Relaxed point defects in AgBCdBeS4 (I-4)

Each is one defect in a periodic cell, named by the atoms that it adds and removes. Nearby atoms may have rearranged, and its site needn't be the most stable one. Unless it was free, the lattice is the bulk crystal's, which may come from another functional.

Pd in place of one Ag atom (Ag15B16Be16Cd16PdS64, charge +1), relaxed in r2SCAN+rVV10:
128
Lattice="0 -10.971 -9.2403 -10.971 0 -9.2403 10.971 0 -9.2403" pbc="T T T"
Pd 0.003 -10.966 -27.693
S -1.274 -10.022 -24.206
B -5.463 -10.966 -23.112
B 0.002 -10.97 -23.099
Ag -2.726 -8.227 -23.102
Ag 2.744 -8.223 -23.088
S -4.525 -9.682 -22.01
S 0.939 -9.682 -22.001
S -0.928 -6.767 -21.999
Cd 2.742 -10.96 -20.779
Be 0.004 -8.227 -20.784
Be 5.495 -8.226 -20.774
Cd 2.749 -5.495 -20.773
S -6.941 -9.18 -19.621
S -1.46 -9.158 -19.58
S 4.041 -9.166 -19.569
S 1.457 -7.289 -19.57
S -1.456 -3.704 -19.619
S -4.048 -7.275 -19.546
Ag -5.495 -10.96 -18.485
B -2.74 -8.221 -18.471
B 2.749 -8.227 -18.474
Ag 0.013 -5.473 -18.476
B 8.235 -8.234 -18.403
Ag -5.486 -5.486 -18.429
B 2.738 -2.728 -18.4
S -9.231 -9.57 -17.539
S -1.735 -1.395 -17.54
S -3.677 -9.519 -17.384
S 1.81 -9.516 -17.381
S -7.334 -6.999 -17.382
S -1.798 -6.93 -17.381
S 3.685 -6.923 -17.39
S -3.634 -3.972 -17.385
S 7.27 -9.511 -17.345
S 1.796 -4.031 -17.34
Be -2.74 -10.967 -16.163
Be 2.744 -10.969 -16.165
Be 8.251 -10.951 -16.189
Cd -10.932 -8.228 -16.159
Cd -5.48 -8.232 -16.186
Cd -0.002 -8.232 -16.176
Be -2.731 -5.476 -16.177
Cd -0.033 -2.736 -16.162
Be 2.728 -0.019 -16.183
Cd 5.467 -8.2 -16.145
Be 2.741 -5.494 -16.146
Be 8.235 -5.469 -16.143
Cd 5.511 -2.764 -16.142
S -6.795 -10.015 -14.974
S 4.209 -10.036 -14.957
S -4.2 -6.417 -14.975
S -6.767 -4.549 -14.974
S -4.17 -0.951 -14.979
S 1.282 -0.945 -14.962
S -1.286 -10.028 -14.949
S -9.675 -6.409 -14.934
S 1.286 -6.443 -14.94
S 6.783 -6.417 -14.942
S -1.29 -4.555 -14.938
S 4.194 -4.548 -14.944
B 0.001 -10.969 -13.853
Ag -2.752 -8.223 -13.867
Ag 2.745 -8.244 -13.854
B -5.484 -5.484 -13.861
B 5.488 -5.484 -13.853
Ag -8.221 -2.748 -13.864
Ag -2.745 -2.748 -13.851
Ag 2.729 -2.746 -13.86
Ag 8.221 -2.731 -13.853
B 5.468 -0.002 -13.867
B -10.97 -5.461 -13.838
B 0.001 -5.505 -13.841
S -4.561 -9.673 -12.772
S -6.416 -6.771 -12.755
S 4.552 -6.781 -12.768
S -4.554 -4.196 -12.752
S 0.929 -4.202 -12.756
S 6.419 -4.189 -12.761
S -6.407 -1.296 -12.78
S -0.938 -1.289 -12.766
S 4.528 -1.288 -12.77
S 0.943 -9.689 -12.748
S -0.957 -6.798 -12.736
S -10.012 -4.171 -12.728
Cd -2.732 -10.931 -11.564
Be 5.497 -8.228 -11.561
Cd 2.768 -5.457 -11.578
Cd 8.207 -5.51 -11.575
Be 5.48 -2.737 -11.557
Cd -8.232 -0.041 -11.567
Be 0.016 -8.248 -11.523
Cd -2.743 -5.469 -11.534
Be -5.49 -2.737 -11.535
Be 0 -2.739 -11.545
Be 10.957 -2.715 -11.525
Cd -2.738 -0.007 -11.542
S 1.461 -7.262 -10.378
S 6.948 -1.784 -10.377
S -3.975 -7.317 -10.336
S -1.452 -3.676 -10.328
S 4.053 -3.691 -10.306
S -6.993 -3.643 -10.337
S -4.037 -1.8 -10.33
S 1.464 -1.809 -10.339
S -1.399 -9.24 -10.172
S -9.572 -1.727 -10.171
B 2.73 -8.236 -9.318
Ag -5.488 -5.48 -9.256
B 8.245 -2.734 -9.317
Ag -0.012 -5.497 -9.236
B -2.746 -2.74 -9.234
B 2.743 -2.748 -9.231
Ag -0.001 -0.001 -9.243
Ag 5.495 -0.009 -9.243
S -3.682 -4.046 -8.153
S -1.796 -6.935 -8.095
S 1.8 -4.041 -8.144
S -7.262 -1.459 -8.097
S -1.809 -1.453 -8.135
S 3.679 -1.451 -8.142
Be 2.735 -5.491 -6.937
Cd 0.006 -2.734 -6.935
Cd 5.482 -2.735 -6.947
S -1.281 -4.52 -5.696
S -4.202 -0.93 -5.712
S 1.292 -0.937 -5.708
S -0.945 -1.281 -3.517

Pd in place of one Ag atom (Ag15B16Be16Cd16PdS64, charge -1), relaxed in r2SCAN+rVV10:
128
Lattice="0 -10.971 -9.2403 -10.971 0 -9.2403 10.971 0 -9.2403" pbc="T T T"
S -1.328 -10.035 -24.126
S -4.551 -9.682 -22.013
S 0.941 -9.685 -21.988
S -0.941 -6.78 -22.011
Be -0.001 -8.228 -20.793
S -6.928 -9.17 -19.613
S -1.459 -9.17 -19.583
S 4.024 -9.169 -19.588
S -4.027 -7.284 -19.584
S 1.45 -7.281 -19.581
S -1.453 -3.674 -19.592
Ag 5.495 -10.966 -18.489
B -8.21 -8.254 -18.485
B -2.746 -8.23 -18.482
B 2.738 -8.227 -18.488
Ag -5.459 -5.471 -18.469
Ag -0.01 -5.474 -18.489
B 2.713 -2.75 -18.508
S -1.758 -1.375 -17.454
S -9.109 -9.593 -17.446
S -3.691 -9.525 -17.397
S 1.8 -9.521 -17.395
S 7.288 -9.509 -17.396
S -7.275 -6.948 -17.397
S -1.805 -6.94 -17.384
S 3.679 -6.943 -17.386
S -3.657 -4.005 -17.376
S 1.8 -4.042 -17.387
Cd 10.893 -8.422 -16.372
Cd -5.489 -8.239 -16.17
Cd 0.002 -8.226 -16.172
Cd 5.485 -8.236 -16.187
Be -8.256 -5.53 -16.176
Be -2.729 -5.47 -16.168
Be 2.741 -5.484 -16.177
Cd -5.492 -2.753 -16.169
Cd 0.001 -2.669 -16.241
Be -2.709 -0.001 -16.191
S -9.763 -6.493 -15.056
S -6.769 -10.042 -14.955
S -1.293 -10.033 -14.973
S 4.194 -10.03 -14.967
S -4.192 -6.425 -14.969
S 1.292 -6.423 -14.964
S 6.758 -6.423 -14.972
S -6.795 -4.564 -14.974
S -1.262 -4.519 -14.984
S 4.193 -4.542 -14.959
S -4.205 -0.943 -14.971
S 1.292 -0.932 -14.94
Ag -8.278 -8.225 -13.929
Ag -2.75 -8.239 -13.853
Ag 2.741 -8.232 -13.868
Ag 8.209 -8.196 -13.858
B -5.497 -5.494 -13.879
B 0.001 -5.475 -13.873
B 5.479 -5.485 -13.863
Ag -2.737 -2.74 -13.888
Ag 2.733 -2.741 -13.865
B 5.494 -0.003 -13.854
B -0.003 -0.003 -13.843
S 0.93 -9.679 -12.786
S -6.44 -6.798 -12.803
S -0.934 -6.771 -12.782
S 4.544 -6.775 -12.769
S -10.028 -4.217 -12.802
S -4.564 -4.194 -12.787
S 0.945 -4.201 -12.761
S 6.424 -4.201 -12.764
S -6.454 -1.267 -12.753
S -0.935 -1.307 -12.751
S 4.553 -1.301 -12.765
S -4.532 -9.707 -12.747
Be -5.491 -8.236 -11.574
Be 5.491 -8.229 -11.561
Cd -8.233 -5.498 -11.586
Cd -2.751 -5.489 -11.585
Cd 8.236 -5.48 -11.555
Be -5.505 -2.738 -11.571
Cd -2.747 -0.002 -11.568
Cd 2.745 -0.011 -11.56
Be -0.012 -8.246 -11.539
Cd 2.737 -5.501 -11.54
Be 0.001 -2.757 -11.544
Be -10.942 -2.736 -11.548
Be 5.492 -2.746 -11.547
Cd -8.315 -0.013 -11.478
S -1.479 -9.141 -10.357
S -4.065 -7.267 -10.361
S -6.962 -3.686 -10.371
S -4.038 -1.807 -10.353
S 1.459 -7.31 -10.337
S -1.461 -3.698 -10.343
S 4.035 -3.691 -10.338
S -9.586 -1.786 -10.263
S 1.457 -1.811 -10.336
S 6.943 -1.801 -10.342
B -2.768 -8.208 -9.275
Ag -5.515 -5.467 -9.271
B -2.751 -2.749 -9.254
Ag -5.509 -0.008 -9.261
Ag -0.004 -0.007 -9.25
Ag 0.001 -5.511 -9.245
B 2.746 -2.75 -9.238
B 8.254 -2.706 -9.236
Pd -0.091 -10.655 -9.095
S -1.836 -6.926 -8.164
S -3.696 -4.033 -8.159
S 1.802 -4.043 -8.15
S -7.289 -1.481 -8.155
S -1.811 -1.461 -8.154
S 3.687 -1.456 -8.149
Be -2.756 -5.485 -6.946
Cd -0.008 -2.756 -6.942
Cd -5.491 -2.745 -6.94
Be -8.222 -0.016 -6.95
Be -2.748 -0.004 -6.939
Be 2.744 -0.002 -6.939
S -1.304 -4.555 -5.732
S -4.196 -0.947 -5.722
S 1.285 -0.942 -5.739
B -0.004 -5.517 -4.661
Ag -2.746 -2.75 -4.63
Ag 2.748 -2.735 -4.627
B -0.002 -0.003 -4.634
B 5.476 -0.004 -4.623
S -0.928 -1.31 -3.554
Cd -2.681 -0.02 -2.279

Pd in place of one Ag atom (Ag15B16Be16Cd16PdS64, atomic moments summing to 0.8 μB), relaxed in r2SCAN+rVV10:
128
Lattice="0 -10.971 -9.2403 -10.971 0 -9.2403 10.971 0 -9.2403" pbc="T T T"
S -1.283 -10.03 -24.195
B 0.002 -10.97 -23.095
B 5.484 -10.969 -23.098
Ag -2.735 -8.229 -23.105
S -4.536 -9.681 -22.007
S 0.941 -9.68 -21.996
S -0.935 -6.772 -22
Cd 2.749 -10.968 -20.79
Be -5.479 -8.23 -20.793
Be 0.002 -8.226 -20.785
Cd 2.75 -5.495 -20.789
Be 0.004 -2.726 -20.766
S -6.939 -9.174 -19.597
S -1.455 -9.165 -19.575
S 4.037 -9.167 -19.57
S -4.037 -7.282 -19.566
S 1.456 -7.286 -19.57
S -1.456 -3.689 -19.59
Pd -10.969 -10.969 -18.478
Ag -5.496 -10.969 -18.483
B -2.743 -8.225 -18.477
B 2.747 -8.226 -18.475
Ag -5.487 -5.488 -18.459
Ag 0.003 -5.48 -18.476
B 8.241 -8.231 -18.446
B 2.733 -2.736 -18.447
S -9.202 -9.564 -17.477
S -1.764 -1.404 -17.477
S -3.681 -9.52 -17.386
S 1.807 -9.517 -17.382
S 7.282 -9.512 -17.364
S -7.306 -6.964 -17.377
S -1.8 -6.934 -17.383
S 3.688 -6.93 -17.386
S -3.66 -4.004 -17.378
S 1.799 -4.032 -17.358
Be -8.241 -10.969 -16.184
Be -2.741 -10.969 -16.167
Cd -10.943 -8.256 -16.193
Cd -5.473 -8.227 -16.175
Cd 0.005 -8.228 -16.174
Cd 5.483 -8.218 -16.163
Be -8.233 -5.492 -16.17
Be -2.734 -5.476 -16.17
Be 2.742 -5.488 -16.159
Be 8.233 -5.479 -16.159
Cd 5.498 -2.75 -16.16
Cd -0.019 -2.713 -16.192
S -6.78 -10.023 -14.961
S -1.285 -10.028 -14.957
S 4.203 -10.031 -14.958
S -9.688 -6.43 -14.959
S -4.193 -6.418 -14.96
S 6.778 -6.421 -14.951
S -6.773 -4.55 -14.961
S -1.278 -4.539 -14.959
S 4.198 -4.547 -14.951
S -4.187 -0.945 -14.963
S 1.288 -0.937 -14.954
S 1.29 -6.432 -14.947
B 0.001 -10.969 -13.857
Ag -8.233 -8.227 -13.862
Ag -2.749 -8.233 -13.856
Ag 2.742 -8.239 -13.855
B -10.969 -5.481 -13.854
B -5.484 -5.484 -13.858
B 0.001 -5.489 -13.854
B 5.487 -5.485 -13.856
Ag -8.227 -2.744 -13.857
Ag -2.742 -2.749 -13.864
Ag 2.735 -2.746 -13.862
Ag 8.222 -2.739 -13.852
B -5.48 0.001 -13.86
S -4.539 -9.686 -12.754
S 0.939 -9.681 -12.76
S -6.416 -6.778 -12.759
S -0.943 -6.785 -12.754
S 4.551 -6.779 -12.764
S -10.023 -4.187 -12.751
S -4.55 -4.193 -12.757
S 0.938 -4.198 -12.758
S 6.423 -4.194 -12.76
S -6.427 -1.284 -12.758
S -0.937 -1.291 -12.759
S 4.541 -1.29 -12.768
Cd 2.756 -5.477 -11.562
Cd 8.226 -5.493 -11.558
Be 5.482 -2.739 -11.552
Cd -2.709 -10.947 -11.528
Be -5.474 -8.231 -11.542
Be 0.002 -8.242 -11.525
Cd -2.739 -5.476 -11.55
Be -5.491 -2.736 -11.543
Be 0.001 -2.743 -11.544
Cd -8.253 -0.024 -11.533
Cd -2.738 -0.002 -11.549
S 1.462 -7.277 -10.352
S 6.941 -1.796 -10.357
S -4.001 -7.302 -10.336
S -6.966 -3.663 -10.337
S -1.452 -3.681 -10.328
S 4.04 -3.687 -10.325
S -4.033 -1.799 -10.33
S 1.459 -1.802 -10.336
S -1.405 -9.203 -10.235
S -9.561 -1.763 -10.237
B 2.738 -8.238 -9.265
Ag -5.488 -5.485 -9.259
B 8.236 -2.73 -9.265
Ag -0.006 -5.494 -9.236
B -2.745 -2.742 -9.234
B 2.745 -2.744 -9.237
Ag -0.002 -0.002 -9.241
Ag 5.492 -0.005 -9.244
S -1.794 -6.936 -8.116
S -3.685 -4.039 -8.146
S 1.804 -4.036 -8.145
S -7.278 -1.456 -8.122
S -1.803 -1.453 -8.139
S 3.684 -1.45 -8.144
Cd 0.007 -2.741 -6.934
Cd 5.483 -2.744 -6.935
Be 2.746 0 -6.927
Be 8.247 0 -6.946
S -1.285 -4.534 -5.707
S -4.197 -0.936 -5.714
S 1.29 -0.94 -5.716
S -0.934 -1.287 -3.519
